Relaxed structures from a DFT study of these cases:
- MoOF4 adsorbed on amorphous WO3 with 4.1 OH per nm² (a model of tungsten's native oxide)
- the reaction O-H* + MoOF4 → O-MoOF3* + HF on amorphous WO3 with 4.1 OH per nm² (a model of tungsten's native oxide)
- the reaction MoOF4 → MoOF3* + F* on amorphous WO3 with 4.1 OH per nm² (a model of tungsten's native oxide)

They can include metastable forms and reference structures, such as a clean host or a free molecule. Learned potentials proposed many of the starting structures, and made any amorphous part.

A slab (F4H6MoO76W24), relaxed in r2SCAN+rVV10 with the first 41 atoms held:
111
Lattice="13 0 0 -6.5 11.2583 0 0 0 30" pbc="T T F"
O 9.265 6.312 6
O 4.03 7.802 6.834
O 5.082 1.396 6.901
O 6.802 7.093 6.996
W 8.525 6.497 7.505
O 9.619 2.319 7.848
W 5.19 7.299 7.954
O -4.59 11.031 8.09
O 8.461 4.839 8.161
O -3.351 7.589 8.39
W 5.209 1.922 8.495
O -0.436 8.037 8.542
O 4.078 3.421 8.591
O 6.772 2.964 8.651
O 0 2.267 8.779
O 4.562 5.848 8.786
O 1.914 5.646 9.039
W 8.707 3.062 9.056
O 5.324 8.605 9.173
O 6.236 0.538 9.312
O -2.498 9.728 9.434
O 3.776 1.086 9.534
O 7.17 6.813 9.628
W -1.751 8.041 9.59
W 3.144 4.679 9.686
W -3.952 10.958 9.659
O -5.116 9.355 10.006
O -2.032 6.262 10.066
O 8.383 1.628 10.191
O 9.856 3.882 10.182
O 2.038 3.284 10.321
W 0.402 2.379 10.408
O 1.269 0.734 10.642
W 6.707 8.163 10.662
O -0.513 4.042 10.75
W 7.045 0.512 11.014
O 11.819 1.503 11.228
O 2.555 7.682 11.188
O 1.342 10.29 11.179
O 3.686 5.254 11.292
O -0.996 8.367 11.286
O 5.684 9.832 11.306
W -1.924 4.954 11.433
O 5.271 7.308 11.647
O 5.384 0.174 11.746
O -3.494 10.382 11.772
O 9.256 5.718 12.03
O 7.761 7.866 12.192
W 5.125 11.234 12.217
O -1.001 6.101 12.438
W 3.57 7.044 12.383
O 7.262 1.667 12.52
O 3.252 1.678 12.581
O 10.625 3.7 12.744
O 3.468 10.986 12.716
O 0.61 2.691 12.794
W 3.879 0.143 12.939
W -0.698 8.193 13.185
O 1.018 8.786 13.318
W 8.765 6.806 13.366
O -2.693 7.684 13.393
O 2.324 6.062 13.504
O 3.583 8.469 13.571
O -1.389 9.711 13.684
O 6.118 11.192 13.667
O 4.63 5.851 14.095
O 7.279 5.876 14.072
O 5.296 0.948 14.223
W 6.798 1.898 14.333
O 8.675 2.87 14.412
O 6.112 3.498 14.362
O 2.605 3.558 14.395
W 2.386 9.799 14.423
O 7.951 0.053 14.457
W 0.754 3.164 14.471
O -3.731 10.93 14.507
W 10.226 3.682 14.618
O 9.742 5.414 14.592
O 11.021 1.804 14.698
O -0.78 4.128 14.674
O -0.488 7.246 14.784
O 8.243 8.199 14.838
H -1.028 6.488 15.05
W 3.034 5.282 15.099
O 3.977 10.49 15.333
W 6.065 5.503 15.449
O 0.512 1.704 15.455
W -4.637 9.803 15.611
W 11.799 0.468 15.677
O 1.803 9.043 15.846
O 1.289 4.626 15.931
O 6.719 10.445 16.127
O 7.059 1.82 16.236
O 4.4 4.669 16.156
O 2.731 6.732 16.159
H 2.156 7.541 16.17
O 6.048 6.994 16.254
H 0.62 5.186 16.363
O 10.339 3.635 16.57
O 7.093 4.534 16.644
H 7.472 1.064 16.664
H 7.167 3.555 16.694
H 10.644 2.796 16.976
O -3.708 9.609 17.012
F -0.959 5.784 17.084
O 11.385 1.047 17.231
F -3.473 6.222 17.195
Mo -2.342 5.258 18.285
F -1.191 3.885 18.757
F 9.247 4.302 18.971
O -2.064 6.337 19.509

A slab (F4H6MoO76W24), relaxed in r2SCAN+rVV10 with the first 41 atoms held:
111
Lattice="13 0 0 -6.5 11.2583 0 0 0 30" pbc="T T F"
O 9.265 6.312 6
O 4.03 7.802 6.834
O 5.082 1.396 6.901
O 6.802 7.093 6.996
W 8.525 6.497 7.505
O 9.619 2.319 7.848
W 5.19 7.299 7.954
O -4.59 11.031 8.09
O 8.461 4.839 8.161
O -3.351 7.589 8.39
W 5.209 1.922 8.495
O -0.436 8.037 8.542
O 4.078 3.421 8.591
O 6.772 2.964 8.651
O 0 2.267 8.779
O 4.562 5.848 8.786
O 1.914 5.646 9.039
W 8.707 3.062 9.056
O 5.324 8.605 9.173
O 6.236 0.538 9.312
O -2.498 9.728 9.434
O 3.776 1.086 9.534
O 7.17 6.813 9.628
W -1.751 8.041 9.59
W 3.144 4.679 9.686
W -3.952 10.958 9.659
O -5.116 9.355 10.006
O -2.032 6.262 10.066
O 8.383 1.628 10.191
O 9.856 3.882 10.182
O 2.038 3.284 10.321
W 0.402 2.379 10.408
O 1.269 0.734 10.642
W 6.707 8.163 10.662
O -0.513 4.042 10.75
W 7.045 0.512 11.014
O 11.819 1.503 11.228
O 2.555 7.682 11.188
O 1.342 10.29 11.179
O 3.686 5.254 11.292
O -0.996 8.367 11.286
O 5.69 9.841 11.295
W -1.933 4.935 11.441
O 5.266 7.312 11.645
O 5.388 0.143 11.751
O -3.496 10.385 11.773
O 9.237 5.73 12.014
O 7.752 7.871 12.188
W 5.146 11.235 12.222
W 3.568 7.042 12.381
O 3.258 1.694 12.543
O 7.219 1.706 12.486
O -1.01 6.11 12.456
O 10.643 3.719 12.746
O 3.488 10.975 12.698
O 0.594 2.699 12.804
W 3.873 0.162 12.93
W -0.73 8.155 13.172
O 0.986 8.715 13.34
W 8.746 6.794 13.362
O -2.717 7.679 13.414
O 2.315 6.04 13.485
O 3.573 8.456 13.575
O -1.39 9.673 13.684
O 6.154 11.162 13.667
O 4.624 5.851 14.09
O 7.241 5.895 14.062
O 5.286 0.94 14.214
W 6.795 1.892 14.313
O 7.923 0.053 14.366
O 8.666 2.846 14.354
O 6.112 3.493 14.37
O 2.587 3.558 14.385
W 2.372 9.8 14.398
W 0.728 3.183 14.476
O -3.746 10.968 14.49
O 11.067 1.812 14.587
O 9.674 5.399 14.574
W 10.19 3.676 14.664
O -0.784 4.192 14.683
H -0.738 6.189 14.732
O 8.183 8.254 14.803
O -0.56 7.142 14.861
W 3.04 5.268 15.075
O 3.958 10.526 15.3
O 0.511 1.724 15.461
W 6.059 5.488 15.456
W 11.775 0.493 15.634
W -4.692 9.851 15.576
O 1.82 9.134 15.853
O 1.313 4.61 15.964
O 4.408 4.636 16.134
O 2.757 6.732 16.122
O 6.67 10.471 16.131
O 7.086 1.792 16.21
O 6.03 6.968 16.279
H 0.646 5.125 16.448
F -2.808 7.211 16.426
O 10.273 3.512 16.505
F -1.005 9.254 16.512
H 7.507 1.025 16.614
O 7.127 4.53 16.629
H 2.027 7.209 16.559
H 7.228 3.554 16.656
H 10.654 2.781 17.034
O -3.783 9.664 16.995
O 11.349 1.107 17.178
F -0.912 5.703 17.164
Mo -1.189 7.568 17.205
F 0.662 7.532 17.543
O -1.694 7.846 18.752

A slab (F4H6MoO76W24), relaxed in r2SCAN+rVV10 with the first 41 atoms held:
111
Lattice="13 0 0 -6.5 11.2583 0 0 0 30" pbc="T T F"
O 9.265 6.312 6
O 4.03 7.802 6.834
O 5.082 1.396 6.901
O 6.802 7.093 6.996
W 8.525 6.497 7.505
O 9.619 2.319 7.848
W 5.19 7.299 7.954
O -4.59 11.031 8.09
O 8.461 4.839 8.161
O -3.351 7.589 8.39
W 5.209 1.922 8.495
O -0.436 8.037 8.542
O 4.078 3.421 8.591
O 6.772 2.964 8.651
O 0 2.267 8.779
O 4.562 5.848 8.786
O 1.914 5.646 9.039
W 8.707 3.062 9.056
O 5.324 8.605 9.173
O 6.236 0.538 9.312
O -2.498 9.728 9.434
O 3.776 1.086 9.534
O 7.17 6.813 9.628
W -1.751 8.041 9.59
W 3.144 4.679 9.686
W -3.952 10.958 9.659
O -5.116 9.355 10.006
O -2.032 6.262 10.066
O 8.383 1.628 10.191
O 9.856 3.882 10.182
O 2.038 3.284 10.321
W 0.402 2.379 10.408
O 1.269 0.734 10.642
W 6.707 8.163 10.662
O -0.513 4.042 10.75
W 7.045 0.512 11.014
O 11.819 1.503 11.228
O 2.555 7.682 11.188
O 1.342 10.29 11.179
O 3.686 5.254 11.292
O -0.996 8.367 11.286
O 5.689 9.827 11.316
W -1.935 4.931 11.454
O 5.28 7.292 11.645
O 5.368 0.186 11.727
O -3.498 10.386 11.757
O 9.237 5.751 12.044
O 7.757 7.893 12.198
W 5.127 11.232 12.221
O -1.017 6.11 12.447
W 3.579 7.042 12.369
O 7.241 1.663 12.506
O 3.224 1.675 12.618
O 3.477 10.965 12.716
O 10.606 3.742 12.782
W 3.886 0.14 12.921
O 0.647 2.829 12.852
W -0.711 8.158 13.183
W 8.738 6.822 13.371
O 1.002 8.657 13.363
O 2.386 5.993 13.465
O -2.717 7.692 13.489
O 3.575 8.445 13.578
O -1.37 9.702 13.64
O 6.122 11.218 13.671
O 4.666 5.855 14.128
O 7.265 5.92 14.101
O 5.294 0.947 14.21
W 6.788 1.914 14.328
O 6.09 3.511 14.337
O 8.617 2.871 14.394
O 1.428 11.246 14.409
W 0.73 3.241 14.535
W 2.402 9.775 14.464
O -3.735 10.847 14.458
O 10.941 1.757 14.694
O 2.609 3.501 14.713
W 10.155 3.705 14.724
O 9.682 5.446 14.658
O -0.903 4.052 14.773
O -0.563 7.172 14.844
O 8.154 8.376 14.787
W 3.092 5.308 15.112
H -1.39 6.729 15.086
O 3.976 10.451 15.343
H 0.483 5.788 15.415
O 0.443 1.756 15.475
O 1.11 5.038 15.538
W 6.091 5.478 15.506
W 11.78 0.487 15.655
W -4.575 9.865 15.705
O 1.792 9.011 15.876
O 6.747 10.409 16.096
O 7.026 1.758 16.22
O 4.441 4.674 16.206
O 2.872 6.757 16.193
H 2.277 7.555 16.224
O 6.102 6.953 16.336
O 10.185 3.514 16.569
O 7.158 4.484 16.643
H 6.802 0.939 16.68
H 7.214 3.506 16.7
F -1.369 10.561 16.781
F 2.565 0.1 16.964
O -3.511 8.997 16.962
H 10.552 2.786 17.102
O 11.404 1.017 17.234
Mo -2.52 10.129 18.205
F 4.49 0.479 18.942
O -1.57 8.997 18.959
F -3.985 10.113 19.324

A slab (F4H6MoO76W24), relaxed in r2SCAN+rVV10 with the first 41 atoms held:
111
Lattice="13 0 0 -6.5 11.2583 0 0 0 30" pbc="T T F"
O 9.265 6.312 6
O 4.03 7.802 6.834
O 5.082 1.396 6.901
O 6.802 7.093 6.996
W 8.525 6.497 7.505
O 9.619 2.319 7.848
W 5.19 7.299 7.954
O -4.59 11.031 8.09
O 8.461 4.839 8.161
O -3.351 7.589 8.39
W 5.209 1.922 8.495
O -0.436 8.037 8.542
O 4.078 3.421 8.591
O 6.772 2.964 8.651
O 0 2.267 8.779
O 4.562 5.848 8.786
O 1.914 5.646 9.039
W 8.707 3.062 9.056
O 5.324 8.605 9.173
O 6.236 0.538 9.312
O -2.498 9.728 9.434
O 3.776 1.086 9.534
O 7.17 6.813 9.628
W -1.751 8.041 9.59
W 3.144 4.679 9.686
W -3.952 10.958 9.659
O -5.116 9.355 10.006
O -2.032 6.262 10.066
O 8.383 1.628 10.191
O 9.856 3.882 10.182
O 2.038 3.284 10.321
W 0.402 2.379 10.408
O 1.269 0.734 10.642
W 6.707 8.163 10.662
O -0.513 4.042 10.75
W 7.045 0.512 11.014
O 11.819 1.503 11.228
O 2.555 7.682 11.188
O 1.342 10.29 11.179
O 3.686 5.254 11.292
O -0.996 8.367 11.286
O 5.689 9.827 11.315
W -1.935 4.931 11.454
O 5.28 7.292 11.644
O 5.368 0.186 11.727
O -3.498 10.385 11.754
O 9.236 5.751 12.045
O 7.755 7.893 12.2
W 5.127 11.232 12.22
O -1.018 6.11 12.447
W 3.579 7.042 12.369
O 7.241 1.663 12.507
O 3.223 1.674 12.617
O 3.477 10.965 12.715
O 0.648 2.826 12.846
O 10.605 3.741 12.78
W 3.886 0.138 12.92
W -0.711 8.158 13.183
W 8.738 6.823 13.371
O 1.002 8.656 13.364
O 2.386 5.993 13.464
O -2.718 7.693 13.488
O 3.575 8.445 13.578
O -1.37 9.702 13.64
O 6.122 11.216 13.671
O 4.666 5.855 14.129
O 7.267 5.92 14.104
O 5.293 0.947 14.208
W 6.787 1.913 14.329
O 6.091 3.51 14.34
O 8.618 2.872 14.394
O 1.427 11.244 14.41
W 0.731 3.24 14.53
W 2.403 9.774 14.465
O -3.735 10.843 14.455
O 10.941 1.757 14.692
O 2.609 3.5 14.707
W 10.156 3.706 14.722
O 9.684 5.447 14.657
O -0.901 4.051 14.767
O -0.564 7.171 14.843
O 8.156 8.375 14.792
W 3.092 5.306 15.111
H -1.389 6.723 15.082
O 3.976 10.452 15.343
H 0.484 5.785 15.415
O 0.444 1.755 15.471
O 1.111 5.034 15.536
W 6.091 5.477 15.508
W 11.781 0.488 15.654
W -4.575 9.867 15.706
O 1.793 9.009 15.876
O 6.746 10.411 16.096
O 7.023 1.756 16.221
O 4.441 4.672 16.205
O 2.87 6.754 16.194
H 2.276 7.553 16.224
O 6.101 6.951 16.34
O 10.189 3.516 16.567
O 7.156 4.481 16.646
H 6.817 0.931 16.679
H 7.209 3.503 16.703
F -1.374 10.561 16.763
F 2.565 0.115 16.951
O -3.519 9.009 16.974
H 10.557 2.788 17.101
O 11.405 1.019 17.232
Mo -2.52 10.156 18.198
F 4.499 0.515 18.91
O -1.572 9.032 18.965
F -3.981 10.159 19.323

A slab (F4H6MoO76W24), relaxed in r2SCAN+rVV10 with the first 41 atoms held:
111
Lattice="13 0 0 -6.5 11.2583 0 0 0 30" pbc="T T F"
O 9.265 6.312 6
O 4.03 7.802 6.834
O 5.082 1.396 6.901
O 6.802 7.093 6.996
W 8.525 6.497 7.505
O 9.619 2.319 7.848
W 5.19 7.299 7.954
O -4.59 11.031 8.09
O 8.461 4.839 8.161
O -3.351 7.589 8.39
W 5.209 1.922 8.495
O -0.436 8.037 8.542
O 4.078 3.421 8.591
O 6.772 2.964 8.651
O 0 2.267 8.779
O 4.562 5.848 8.786
O 1.914 5.646 9.039
W 8.707 3.062 9.056
O 5.324 8.605 9.173
O 6.236 0.538 9.312
O -2.498 9.728 9.434
O 3.776 1.086 9.534
O 7.17 6.813 9.628
W -1.751 8.041 9.59
W 3.144 4.679 9.686
W -3.952 10.958 9.659
O -5.116 9.355 10.006
O -2.032 6.262 10.066
O 8.383 1.628 10.191
O 9.856 3.882 10.182
O 2.038 3.284 10.321
W 0.402 2.379 10.408
O 1.269 0.734 10.642
W 6.707 8.163 10.662
O -0.513 4.042 10.75
W 7.045 0.512 11.014
O 11.819 1.503 11.228
O 2.555 7.682 11.188
O 1.342 10.29 11.179
O 3.686 5.254 11.292
O -0.996 8.367 11.286
O 5.685 9.833 11.317
W -1.931 4.936 11.452
O 5.277 7.293 11.64
O 5.372 0.191 11.738
O -3.502 10.408 11.779
O 9.243 5.735 12.031
O 7.752 7.886 12.197
W 5.126 11.236 12.225
O -1.003 6.109 12.441
W 3.579 7.037 12.366
O 7.257 1.649 12.522
O 3.253 1.702 12.632
O 3.474 10.962 12.726
O 10.632 3.738 12.774
W 3.884 0.156 12.948
O 0.644 2.831 12.85
W -0.712 8.161 13.176
W 8.744 6.807 13.366
O -2.708 7.683 13.433
O 1.002 8.681 13.361
O 2.38 6.003 13.471
O 3.587 8.448 13.572
O -1.383 9.697 13.633
O 6.131 11.211 13.668
O 7.257 5.87 14.048
O 4.663 5.838 14.103
O 5.312 0.917 14.24
W 6.805 1.892 14.336
O 8.63 2.891 14.332
O 6.083 3.476 14.368
W 2.418 9.775 14.447
W 0.726 3.256 14.532
O -3.717 10.922 14.521
O 1.441 11.255 14.455
O 9.691 5.454 14.647
O 10.955 1.768 14.657
O 2.607 3.501 14.714
W 10.158 3.707 14.7
O -0.897 4.078 14.776
O -0.57 7.17 14.836
O 8.202 8.212 14.841
H -1.381 6.677 15.037
W 3.104 5.303 15.108
O 3.977 10.463 15.342
H 0.498 5.799 15.415
O 0.44 1.781 15.489
O 1.121 5.047 15.541
W 6.105 5.47 15.477
W -4.66 9.815 15.611
W 11.769 0.507 15.663
O 1.83 8.979 15.852
O 6.713 10.488 16.117
O 7.115 1.829 16.223
O 4.459 4.664 16.191
O 2.903 6.739 16.213
H 2.311 7.539 16.235
O 6.102 6.958 16.287
O 10.162 3.495 16.545
O -0.925 9.744 16.494
H 7.289 3.53 16.641
O 7.196 4.511 16.618
H 7.572 1.116 16.694
O -3.752 9.609 17.031
H 10.55 2.767 17.069
O 11.345 1.07 17.222
F 1.172 10.936 17.881
Mo -0.398 9.922 18.046
F 0.723 8.512 18.418
F 5.367 0.238 18.646
F -1.632 9.06 19.09

A slab (F3H5MoO76W24), relaxed in r2SCAN+rVV10 with the first 41 atoms held:
109
Lattice="13 0 0 -6.5 11.2583 0 0 0 30" pbc="T T F"
O 9.265 6.312 6
O 4.03 7.802 6.834
O 5.082 1.396 6.901
O 6.802 7.093 6.996
W 8.525 6.497 7.505
O 9.619 2.319 7.848
W 5.19 7.299 7.954
O -4.59 11.031 8.09
O 8.461 4.839 8.161
O -3.351 7.589 8.39
W 5.209 1.922 8.495
O -0.436 8.037 8.542
O 4.078 3.421 8.591
O 6.772 2.964 8.651
O 0 2.267 8.779
O 4.562 5.848 8.786
O 1.914 5.646 9.039
W 8.707 3.062 9.056
O 5.324 8.605 9.173
O 6.236 0.538 9.312
O -2.498 9.728 9.434
O 3.776 1.086 9.534
O 7.17 6.813 9.628
W -1.751 8.041 9.59
W 3.144 4.679 9.686
W -3.952 10.958 9.659
O -5.116 9.355 10.006
O -2.032 6.262 10.066
O 8.383 1.628 10.191
O 9.856 3.882 10.182
O 2.038 3.284 10.321
W 0.402 2.379 10.408
O 1.269 0.734 10.642
W 6.707 8.163 10.662
O -0.513 4.042 10.75
W 7.045 0.512 11.014
O 11.819 1.503 11.228
O 2.555 7.682 11.188
O 1.342 10.29 11.179
O 3.686 5.254 11.292
O -0.996 8.367 11.286
O 5.676 9.865 11.311
W -1.929 4.941 11.466
O 5.284 7.314 11.639
O 5.375 0.196 11.739
O -3.495 10.432 11.781
O 9.246 5.731 12.039
O 7.768 7.906 12.186
W 5.11 11.244 12.229
O -0.996 6.113 12.447
W 3.565 7.004 12.361
O 7.247 1.689 12.491
O 3.245 1.728 12.626
O 10.655 3.75 12.798
O 3.446 10.929 12.772
O 0.646 2.862 12.907
W 3.881 0.187 12.956
W -0.722 8.183 13.18
O 2.348 6.024 13.411
W 8.734 6.815 13.364
O -2.704 7.693 13.419
O 1.004 8.689 13.409
O 3.577 8.475 13.55
O -1.382 9.721 13.642
O 6.113 11.212 13.658
O 7.236 5.926 14.032
O 4.64 5.95 14.103
O 5.316 0.96 14.212
W 6.791 1.979 14.298
O 8.625 2.918 14.291
O 6.055 3.546 14.293
W 2.499 9.842 14.348
O 1.456 11.256 14.35
O -3.73 10.95 14.521
W 0.737 3.256 14.593
O 10.916 1.742 14.693
W 10.148 3.734 14.726
O 9.681 5.474 14.66
O 8.226 8.23 14.835
O 2.55 3.474 14.882
O -0.942 4.025 14.875
O -0.605 7.218 14.857
W 3.066 5.416 15.139
H -1.434 6.778 15.1
H 0.436 5.868 15.296
O 3.94 10.455 15.345
O 1.063 5.115 15.417
W 6.057 5.539 15.484
O 0.393 1.752 15.551
W -4.667 9.828 15.609
W 11.785 0.545 15.715
O 1.764 9.081 15.895
O 6.676 10.459 16.107
O 7.111 1.854 16.164
O 4.479 4.706 16.178
O 2.836 6.76 16.157
O 6.087 7.029 16.289
H 7.55 1.131 16.645
O 10.047 3.486 16.565
H 7.313 3.607 16.609
O 7.206 4.58 16.575
O -0.791 9.827 16.765
O -3.768 9.624 17.03
H 10.432 2.787 17.12
O 11.306 1.039 17.274
Mo 0.657 9.317 17.375
F 1.579 10.978 17.533
F 0.463 7.507 17.595
F 0.583 9.464 19.21

A slab (F3H5MoO76W24), relaxed in r2SCAN+rVV10 with the first 41 atoms held:
109
Lattice="13 0 0 -6.5 11.2583 0 0 0 30" pbc="T T F"
O 9.265 6.312 6
O 4.03 7.802 6.834
O 5.082 1.396 6.901
O 6.802 7.093 6.996
W 8.525 6.497 7.505
O 9.619 2.319 7.848
W 5.19 7.299 7.954
O -4.59 11.031 8.09
O 8.461 4.839 8.161
O -3.351 7.589 8.39
W 5.209 1.922 8.495
O -0.436 8.037 8.542
O 4.078 3.421 8.591
O 6.772 2.964 8.651
O 0 2.267 8.779
O 4.562 5.848 8.786
O 1.914 5.646 9.039
W 8.707 3.062 9.056
O 5.324 8.605 9.173
O 6.236 0.538 9.312
O -2.498 9.728 9.434
O 3.776 1.086 9.534
O 7.17 6.813 9.628
W -1.751 8.041 9.59
W 3.144 4.679 9.686
W -3.952 10.958 9.659
O -5.116 9.355 10.006
O -2.032 6.262 10.066
O 8.383 1.628 10.191
O 9.856 3.882 10.182
O 2.038 3.284 10.321
W 0.402 2.379 10.408
O 1.269 0.734 10.642
W 6.707 8.163 10.662
O -0.513 4.042 10.75
W 7.045 0.512 11.014
O 11.819 1.503 11.228
O 2.555 7.682 11.188
O 1.342 10.29 11.179
O 3.686 5.254 11.292
O -0.996 8.367 11.286
O 5.682 9.852 11.31
W -1.929 4.94 11.458
O 5.275 7.307 11.641
O 5.38 0.193 11.743
O -3.497 10.422 11.777
O 9.241 5.728 12.034
O 7.752 7.892 12.192
W 5.12 11.239 12.227
O -0.998 6.11 12.44
W 3.569 7.02 12.366
O 7.248 1.689 12.496
O 3.253 1.718 12.618
O 10.642 3.742 12.785
O 3.463 10.933 12.753
W 3.881 0.175 12.95
O 0.649 2.846 12.883
W -0.716 8.18 13.184
O 2.366 6.007 13.444
W 8.743 6.811 13.363
O -2.709 7.697 13.397
O 1.009 8.699 13.409
O 3.577 8.459 13.567
O -1.385 9.715 13.651
O 6.132 11.213 13.656
O 7.251 5.896 14.047
O 4.656 5.901 14.111
O 5.318 0.949 14.215
W 6.805 1.938 14.307
O 8.637 2.902 14.327
O 6.081 3.514 14.343
O 7.956 0.011 14.373
W 2.463 9.822 14.39
O -3.727 10.946 14.512
W 0.743 3.263 14.565
O 9.698 5.471 14.647
O 10.959 1.769 14.668
W 10.167 3.725 14.71
O 2.596 3.507 14.772
O -0.903 4.072 14.813
O -0.611 7.196 14.826
O 8.222 8.222 14.834
W 3.092 5.369 15.131
H -1.418 6.709 15.054
O 3.978 10.481 15.307
O 0.433 1.774 15.52
O 1.113 5.065 15.537
W 6.09 5.501 15.486
H 0.485 5.816 15.481
W -4.653 9.824 15.606
W 11.793 0.531 15.684
O 1.864 9.113 15.922
O 6.709 10.485 16.116
O 7.112 1.804 16.194
O 4.474 4.682 16.186
O 2.859 6.761 16.176
O 6.11 6.988 16.296
H 7.49 1.029 16.622
O 10.134 3.502 16.553
H 7.316 3.569 16.646
O 7.207 4.541 16.607
O -3.731 9.621 17.012
H 10.522 2.793 17.098
O 11.321 1.05 17.241
F 0.59 7.281 17.393
F 3.912 8.809 17.513
Mo 2.174 8.202 17.676
O 1.56 9.446 18.596
F 2.705 6.983 18.936

A slab (F4H6MoO76W24), relaxed in r2SCAN+rVV10 with the first 41 atoms held:
111
Lattice="13 0 0 -6.5 11.2583 0 0 0 30" pbc="T T F"
O 9.265 6.312 6
O 4.03 7.802 6.834
O 5.082 1.396 6.901
O 6.802 7.093 6.996
W 8.525 6.497 7.505
O 9.619 2.319 7.848
W 5.19 7.299 7.954
O -4.59 11.031 8.09
O 8.461 4.839 8.161
O -3.351 7.589 8.39
W 5.209 1.922 8.495
O -0.436 8.037 8.542
O 4.078 3.421 8.591
O 6.772 2.964 8.651
O 0 2.267 8.779
O 4.562 5.848 8.786
O 1.914 5.646 9.039
W 8.707 3.062 9.056
O 5.324 8.605 9.173
O 6.236 0.538 9.312
O -2.498 9.728 9.434
O 3.776 1.086 9.534
O 7.17 6.813 9.628
W -1.751 8.041 9.59
W 3.144 4.679 9.686
W -3.952 10.958 9.659
O -5.116 9.355 10.006
O -2.032 6.262 10.066
O 8.383 1.628 10.191
O 9.856 3.882 10.182
O 2.038 3.284 10.321
W 0.402 2.379 10.408
O 1.269 0.734 10.642
W 6.707 8.163 10.662
O -0.513 4.042 10.75
W 7.045 0.512 11.014
O 11.819 1.503 11.228
O 2.555 7.682 11.188
O 1.342 10.29 11.179
O 3.686 5.254 11.292
O -0.996 8.367 11.286
O 5.683 9.819 11.306
W -1.929 4.934 11.45
O 5.285 7.285 11.638
O 5.38 0.197 11.766
O -3.478 10.379 11.773
O 9.252 5.741 12.035
O 7.761 7.894 12.197
W 5.12 11.23 12.2
O -0.992 6.109 12.432
W 3.583 7.041 12.366
O 7.277 1.665 12.515
O 3.473 10.966 12.716
O 3.196 1.603 12.77
O 0.662 2.857 12.813
O 10.637 3.743 12.782
W 3.883 0.066 13.005
W -0.667 8.144 13.167
W 8.762 6.829 13.358
O -2.691 7.701 13.427
O 1.044 8.661 13.36
O 2.39 6.012 13.469
O 3.609 8.451 13.57
O 6.131 11.249 13.633
O -1.308 9.685 13.666
O 4.678 5.846 14.102
O 7.287 5.889 14.063
O 5.345 0.913 14.255
W 6.818 1.907 14.324
O 7.981 0.006 14.439
O 8.648 2.928 14.352
O 6.097 3.493 14.356
W 0.758 3.272 14.497
W 2.451 9.784 14.457
O -3.66 10.699 14.552
O 10.958 1.776 14.704
O 2.637 3.522 14.685
W 10.178 3.738 14.712
O 9.721 5.484 14.657
O -0.872 4.075 14.758
O -0.525 7.149 14.818
O 8.179 8.276 14.813
W 3.122 5.316 15.111
H -1.364 6.727 15.062
O 4.04 10.451 15.326
O 0.481 1.791 15.439
H 0.517 5.796 15.426
O 1.143 5.044 15.546
W 6.12 5.479 15.476
W 11.836 0.505 15.614
W -4.516 9.681 15.84
O 1.839 9.027 15.874
O 6.9 10.503 15.967
O 7.154 1.838 16.213
O 4.469 4.678 16.198
O 2.907 6.766 16.196
H 2.302 7.552 16.239
O -2.539 8.638 16.171
O 6.099 6.967 16.281
O 10.207 3.53 16.562
O 7.207 4.524 16.627
H 7.301 1 16.664
H 7.312 3.547 16.662
F -0.668 10.802 17.037
H 10.611 2.815 17.084
F -3.391 10.776 17.097
O 11.507 0.99 17.22
F -4.765 8.739 17.44
Mo -1.645 9.312 17.493
O -0.454 8.178 17.747
F -2.473 9.333 19.12
